Relaxed structures: Fm-3m HfC(100) on Pmn21 Te2SO7(010)

4 cells of HfC(100) on 1 of Te2SO7(010), with [001] along [001]; the film is strained by −0.7% and −4.8% in the plane and +1.1% along its normal. The learned potential PET-MAD placed the film on the substrate, for up to three pairs of terminations. DFT then relaxed up to 6 Å on each side of the interface, with the rest of the substrate held and the rest of the film rigid, and the same atoms of each slab alone.

The strained slab of Fm-3m HfC(100) alone (20 C and 20 Hf atoms), relaxed in r2SCAN+rVV10:
40
Lattice="4.5979 0 0 0 8.8242 0 0 0 22.4" pbc="T T F"
C 3.653 1.189 6.517
C 1.354 3.396 6.518
C 3.653 5.602 6.517
C 1.354 7.808 6.518
Hf 1.354 1.189 6.597
Hf 3.653 3.396 6.598
Hf 1.354 5.601 6.597
Hf 3.653 7.808 6.598
C 1.354 1.189 8.842
C 3.653 3.396 8.842
C 1.354 5.602 8.842
C 3.653 7.808 8.842
Hf 3.653 1.189 8.885
Hf 1.354 3.396 8.885
Hf 3.653 5.601 8.885
Hf 1.354 7.808 8.885
Hf 1.354 1.19 11.2
C 3.653 1.19 11.2
C 1.354 3.396 11.2
Hf 3.653 3.396 11.2
Hf 1.354 5.602 11.2
C 3.653 5.602 11.2
C 1.354 7.808 11.2
Hf 3.653 7.808 11.2
Hf 3.655 1.189 13.497
Hf 1.356 3.396 13.497
Hf 3.655 5.601 13.497
Hf 1.356 7.808 13.497
C 1.353 1.189 13.56
C 3.651 3.395 13.56
C 1.353 5.601 13.56
C 3.651 7.807 13.56
Hf 1.354 1.189 15.782
Hf 3.652 3.395 15.782
Hf 1.354 5.601 15.782
Hf 3.652 7.807 15.782
C 3.653 1.189 15.873
C 1.354 3.395 15.873
C 3.653 5.601 15.873
C 1.354 7.807 15.873
